Relaxed surfaces of InAuO4Zn2 (P63/mmc)

Miller indices refer to the conventional cell with roughly a = 3.3 Å, c = 22.7 Å. A slab's termination, or an adsorbate's site, needn't be the most stable one. Unless it was free, the lattice is the bulk crystal's, which may come from another functional.

A (10-10) slab (8 Au, 8 In, 32 O and 16 Zn atoms), relaxed in r2SCAN:
64
Lattice="3.2788 0 0 0 22.7029 0 0 0 24.7516" pbc="T T F"
O 0 12.318 7.177
O 0 21.736 7.177
Zn 0 14.125 7.613
Zn 0 19.929 7.613
In 1.639 0.027 8.116
O 1.639 3.645 8.136
O 1.639 7.706 8.136
In 1.639 11.325 8.116
Au 1.639 5.676 8.162
O 1.639 14.958 8.172
Au 1.639 17.027 8.204
O 1.639 19.096 8.172
Zn 0 3.162 8.922
Zn 0 8.189 8.922
O 0 1.111 9.01
O 0 10.241 9.01
O 1.639 12.434 10.001
O 1.639 21.621 10.001
Zn 1.639 14.374 10.173
Zn 1.639 19.68 10.173
In 0 0.047 10.95
O 0 3.603 10.935
O 0 7.748 10.935
In 0 11.305 10.95
Au 0 5.676 10.952
O 0 14.96 11.011
Au 0 17.027 11.017
O 0 19.094 11.011
Zn 1.639 3.061 11.794
Zn 1.639 8.291 11.794
O 1.639 1.086 11.913
O 1.639 10.266 11.913
O 0 12.437 12.838
O 0 21.617 12.838
Zn 0 14.412 12.957
Zn 0 19.642 12.957
O 1.639 3.609 13.741
Au 1.639 5.676 13.734
O 1.639 7.743 13.741
In 1.639 11.398 13.802
O 1.639 14.955 13.817
Au 1.639 17.027 13.8
O 1.639 19.1 13.817
In 1.639 22.656 13.802
Zn 0 3.023 14.578
Zn 0 8.329 14.578
O 0 1.082 14.75
O 0 10.269 14.75
O 1.639 12.462 15.741
O 1.639 21.592 15.741
Zn 1.639 14.514 15.83
Zn 1.639 19.541 15.83
Au 0 5.676 16.548
O 0 3.607 16.58
O 0 7.745 16.58
In 0 11.378 16.635
O 0 14.997 16.615
Au 0 17.027 16.589
O 0 19.058 16.615
In 0 22.676 16.635
Zn 1.639 2.774 17.139
Zn 1.639 8.578 17.139
O 1.639 0.967 17.575
O 1.639 10.385 17.575

A (11-20) slab (14 Au, 14 In, 56 O and 28 Zn atoms), relaxed in r2SCAN:
112
Lattice="5.679 0 0 0 22.7029 0 0 0 24.1764" pbc="T T F"
O 1.727 1.05 7.137
O 1.727 10.301 7.137
O 3.952 12.402 7.137
O 3.952 21.653 7.137
O 5.532 3.649 7.16
Au 5.565 5.676 7.208
O 5.532 7.703 7.16
O 0.147 15 7.16
Au 0.114 17.027 7.208
O 0.147 19.054 7.16
In 0 0 7.296
In 0 11.351 7.296
Zn 1.532 2.918 7.448
Zn 1.532 8.434 7.448
Zn 4.148 14.269 7.448
Zn 4.148 19.785 7.448
In 2.84 0 8.717
In 2.84 11.351 8.717
O 4.69 1.127 8.825
Zn 4.621 3.123 8.772
O 2.717 3.6 8.802
Au 2.7 5.676 8.803
O 2.717 7.752 8.802
Zn 4.621 8.229 8.772
O 4.69 10.225 8.825
O 0.989 12.478 8.825
Zn 1.058 14.474 8.772
O 2.962 14.951 8.802
Au 2.979 17.027 8.803
O 2.962 19.103 8.802
Zn 1.058 19.58 8.772
O 0.989 21.576 8.825
O 1.885 1.077 10.421
O 5.592 3.602 10.45
O 5.592 7.75 10.45
O 1.885 10.274 10.421
O 3.794 12.429 10.421
O 0.087 14.953 10.45
O 0.087 19.101 10.45
O 3.794 21.625 10.421
In 0 0 10.458
Zn 1.8 3.04 10.477
Au 5.599 5.676 10.467
Zn 1.8 8.311 10.477
In 0 11.351 10.458
Zn 3.879 14.392 10.477
Au 0.08 17.027 10.467
Zn 3.879 19.663 10.477
In 2.84 0 12.088
O 4.723 1.084 12.088
Zn 4.66 3.051 12.088
O 2.767 3.603 12.088
Au 2.769 5.676 12.088
O 2.767 7.748 12.088
Zn 4.66 8.301 12.088
O 4.723 10.268 12.088
In 2.84 11.351 12.088
O 0.956 12.435 12.088
Zn 1.019 14.402 12.088
O 2.912 14.954 12.088
Au 2.91 17.027 12.088
O 2.912 19.1 12.088
Zn 1.019 19.652 12.088
O 0.956 21.619 12.088
In 0 0 13.718
Zn 1.8 3.04 13.7
O 5.592 3.602 13.726
Au 5.599 5.676 13.71
O 5.592 7.75 13.726
Zn 1.8 8.311 13.7
In 0 11.351 13.718
Zn 3.879 14.392 13.7
O 0.087 14.953 13.726
Au 0.08 17.027 13.71
O 0.087 19.101 13.726
Zn 3.879 19.663 13.7
O 1.885 1.077 13.755
O 1.885 10.274 13.755
O 3.794 12.429 13.755
O 3.794 21.625 13.755
O 4.69 1.127 15.352
Zn 4.621 3.123 15.404
O 2.717 3.6 15.374
Au 2.7 5.676 15.373
O 2.717 7.752 15.374
Zn 4.621 8.229 15.404
O 4.69 10.225 15.352
O 0.989 12.478 15.352
Zn 1.058 14.474 15.404
O 2.962 14.951 15.374
Au 2.979 17.027 15.373
O 2.962 19.103 15.374
Zn 1.058 19.58 15.404
O 0.989 21.576 15.352
In 2.84 0 15.459
In 2.84 11.351 15.459
Zn 1.532 2.918 16.729
Zn 1.532 8.434 16.729
Zn 4.148 14.269 16.729
Zn 4.148 19.785 16.729
In 0 0 16.88
In 0 11.351 16.88
O 1.727 1.05 17.039
O 5.532 3.649 17.016
Au 5.565 5.676 16.968
O 5.532 7.703 17.016
O 1.727 10.301 17.039
O 3.952 12.402 17.039
O 0.147 15 17.016
Au 0.114 17.027 16.968
O 0.147 19.054 17.016
O 3.952 21.653 17.039

A (21-30) slab (20 Au, 20 In, 80 O and 40 Zn atoms), relaxed in r2SCAN:
160
Lattice="8.6749 0 0 0 22.7029 0 0 0 24.7146" pbc="T T F"
O 0.747 12.304 7.157
O 0.747 21.75 7.157
O 2.4 3.644 7.473
Au 2.437 5.676 7.523
O 2.4 7.707 7.473
Zn 0.928 14.163 7.519
Zn 0.928 19.891 7.519
O 2.574 14.999 7.592
Au 2.509 17.027 7.633
O 2.574 19.055 7.592
In 2.439 0.096 7.663
In 2.439 11.255 7.663
O 4.186 1.091 7.832
O 4.186 10.26 7.832
Zn 3.994 2.98 8.116
Zn 3.994 8.371 8.116
O 6.315 12.413 8.247
O 6.315 21.641 8.247
O 7.942 3.643 8.541
O 7.942 7.709 8.541
Au 7.924 5.676 8.58
In 8.084 11.4 8.631
Zn 6.42 14.225 8.638
O 8.19 14.95 8.609
Au 8.207 17.027 8.636
O 8.19 19.104 8.609
Zn 6.42 19.829 8.638
In 8.084 22.655 8.631
Zn 1.084 3.214 8.809
Zn 1.084 8.137 8.809
O 1.15 1.149 8.982
O 1.15 10.202 8.982
O 3.115 12.451 9.318
Zn 3.206 14.438 9.327
Zn 3.206 19.617 9.327
O 3.115 21.603 9.318
In 4.991 0.022 9.56
In 4.991 11.33 9.56
O 4.916 3.592 9.676
Au 4.914 5.676 9.67
O 4.916 7.759 9.676
O 5.064 14.968 9.726
Au 5.093 17.027 9.717
O 5.064 19.086 9.726
Zn 6.81 3.072 9.926
Zn 6.81 8.279 9.926
O 6.829 1.083 9.996
O 6.829 10.269 9.996
O 0.041 12.467 10.413
O 0.041 21.587 10.413
Zn 0.142 14.43 10.494
Zn 0.142 19.624 10.494
O 1.814 3.599 10.695
Au 1.829 5.676 10.723
O 1.814 7.752 10.695
In 1.876 0.021 10.77
In 1.876 11.331 10.77
O 1.983 14.956 10.808
Au 1.98 17.027 10.827
O 1.983 19.099 10.808
O 3.738 1.081 11.073
Zn 3.646 3.053 11.092
Zn 3.646 8.298 11.092
O 3.738 10.27 11.073
O 5.585 12.426 11.428
O 5.585 21.628 11.428
Zn 5.625 14.378 11.562
Zn 5.625 19.677 11.562
In 7.421 0.004 11.832
O 7.369 3.6 11.774
Au 7.368 5.676 11.776
O 7.369 7.751 11.774
In 7.421 11.347 11.832
O 7.492 14.954 11.829
Au 7.488 17.027 11.839
O 7.492 19.1 11.829
Zn 0.553 3.058 12.082
Zn 0.553 8.294 12.082
O 0.602 1.082 12.172
O 0.602 10.269 12.172
O 2.496 12.434 12.543
O 2.496 21.621 12.543
Zn 2.545 14.409 12.633
Zn 2.545 19.645 12.633
O 4.281 3.603 12.885
Au 4.285 5.676 12.876
O 4.281 7.749 12.885
In 4.352 11.356 12.883
O 4.404 14.952 12.941
Au 4.405 17.027 12.939
O 4.404 19.103 12.941
In 4.352 22.699 12.883
Zn 6.148 3.026 13.152
Zn 6.148 8.325 13.152
O 6.188 1.075 13.286
O 6.188 10.277 13.286
O 8.035 12.433 13.642
Zn 8.127 14.405 13.622
Zn 8.127 19.65 13.622
O 8.035 21.622 13.642
O 1.116 3.604 13.906
Au 1.118 5.676 13.887
O 1.116 7.747 13.906
In 1.222 11.372 13.944
In 1.222 22.682 13.944
O 1.284 14.95 14.019
Au 1.269 17.027 13.991
O 1.284 19.104 14.019
Zn 2.956 3.078 14.221
Zn 2.956 8.273 14.221
O 3.057 1.116 14.301
O 3.057 10.235 14.301
O 4.944 12.434 14.718
O 4.944 21.62 14.718
Zn 4.963 14.423 14.788
Zn 4.963 19.631 14.788
O 6.71 3.617 14.988
Au 6.68 5.676 14.997
O 6.71 7.735 14.988
O 6.857 14.943 15.039
Au 6.859 17.027 15.045
O 6.857 19.111 15.039
In 6.782 11.373 15.154
In 6.782 22.681 15.154
O 8.658 1.1 15.397
Zn 8.568 3.086 15.388
Zn 8.568 8.265 15.388
O 8.658 10.252 15.397
O 1.949 12.5 15.732
O 1.949 21.554 15.732
Zn 2.015 14.566 15.905
Zn 2.015 19.488 15.905
In 3.689 0.048 16.084
Zn 5.353 2.874 16.077
O 3.583 3.599 16.106
Au 3.566 5.676 16.079
O 3.583 7.753 16.106
Zn 5.353 8.477 16.077
In 3.689 11.303 16.084
Au 3.849 17.027 16.134
O 3.831 14.994 16.173
O 3.831 19.06 16.173
O 5.458 1.062 16.467
O 5.458 10.289 16.467
Zn 7.779 14.332 16.599
Zn 7.779 19.723 16.599
O 7.587 12.442 16.883
O 7.587 21.612 16.883
O 0.524 3.648 17.122
Au 0.589 5.676 17.082
O 0.524 7.704 17.122
In 0.659 11.448 17.052
In 0.659 22.607 17.052
Zn 2.17 2.811 17.196
Zn 2.17 8.54 17.196
O 0.698 14.996 17.242
Au 0.661 17.027 17.192
O 0.698 19.059 17.242
O 2.351 0.953 17.558
O 2.351 10.399 17.558

A (11-21) slab (14 Au, 14 In, 56 O and 28 Zn atoms), relaxed in r2SCAN with the first 42 atoms held:
112
Lattice="5.679 0 0 2.8395 22.762 0 0 0 25.637" pbc="T T F"
O 3.786 21.322 10.771
In 5.679 22.408 10.849
O 4.733 0.732 10.927
Zn 4.733 2.69 11.069
O 2.84 3.244 11.109
Au 2.84 5.307 11.258
O 2.84 7.37 11.407
Zn 4.733 7.923 11.447
O 4.733 9.882 11.588
In 2.84 10.968 11.667
O 6.626 12.054 11.745
Zn 6.626 14.012 11.886
O 2.84 14.566 11.926
Au 2.84 16.629 12.075
O 2.84 18.692 12.224
Zn 6.626 19.245 12.264
O 6.626 21.204 12.406
In 2.84 22.29 12.484
O 1.893 0.614 12.563
Zn 1.893 2.572 12.704
O 5.679 3.126 12.744
Au 5.679 5.189 12.893
O 5.679 7.252 13.042
Zn 1.893 7.805 13.082
O 1.893 9.764 13.223
In 5.679 10.85 13.302
O 3.786 11.936 13.38
Zn 3.786 13.894 13.522
O 5.679 14.448 13.562
Au 5.679 16.511 13.711
O 5.679 18.574 13.86
Zn 3.786 19.127 13.899
O 3.786 21.086 14.041
In 5.679 22.172 14.119
O 4.733 0.495 14.198
Zn 4.733 2.454 14.339
O 2.84 3.008 14.379
Au 2.84 5.071 14.528
O 2.84 7.133 14.677
Zn 4.733 7.687 14.717
O 4.733 9.646 14.858
In 2.84 10.732 14.937
O 5.798 18.948 7.293
O 3.961 21.61 7.489
O 4.585 0.939 7.638
Zn 4.159 19.735 7.638
In 5.688 22.661 7.704
O 2.743 3.517 7.812
Au 2.788 5.542 8.016
Au 5.928 16.875 7.967
Zn 4.433 2.8 8.055
O 2.764 7.565 8.129
O 4.558 10.217 8.289
Zn 4.422 8.326 8.457
In 2.817 11.251 8.513
O 6.78 12.351 8.486
O 2.945 14.825 8.612
Au 2.992 16.826 8.678
Zn 6.815 14.251 8.759
O 2.954 18.895 8.907
Zn 6.723 19.442 8.931
O 6.676 21.399 9.148
In 2.847 22.555 9.144
O 1.864 0.892 9.319
Zn 1.861 2.908 9.411
O 5.631 3.365 9.441
Au 5.607 5.445 9.58
O 5.628 7.517 9.724
Zn 1.859 7.985 9.78
O 1.849 9.986 9.934
In 5.677 11.113 9.966
O 3.817 12.216 10.132
Zn 3.777 14.158 10.233
O 5.679 14.667 10.315
Au 5.674 16.708 10.609
O 5.709 18.781 10.598
Zn 3.816 19.375 10.655
O 6.646 11.834 14.987
Zn 6.683 13.747 15.138
O 2.895 14.385 15.231
Au 2.901 16.418 15.375
O 2.892 18.486 15.537
Zn 6.671 18.982 15.558
O 6.66 20.957 15.666
O 1.848 0.439 15.794
In 2.839 22.079 15.831
Zn 1.841 2.442 16.005
O 5.622 2.946 16.039
Au 5.58 5.033 16.252
O 5.583 7.094 16.409
Zn 1.82 7.628 16.392
O 3.93 11.795 16.407
O 1.899 9.578 16.5
In 5.688 10.574 16.656
Zn 3.902 13.708 16.874
O 5.796 14.297 16.851
Au 5.77 16.333 16.946
Zn 4.084 19.106 16.919
O 5.759 18.333 17.124
Zn 4.438 2.159 17.328
O 3.952 20.943 17.347
In 5.677 22.014 17.27
O 4.582 0.255 17.474
O 2.726 2.771 17.678
Au 2.784 4.81 17.701
Zn 4.299 7.823 17.75
O 2.755 6.805 17.861
In 2.913 11.036 18.142
Zn 6.919 13.44 18.136
O 4.439 9.626 18.173
O 6.6 11.561 18.282
O 3.057 13.266 18.536
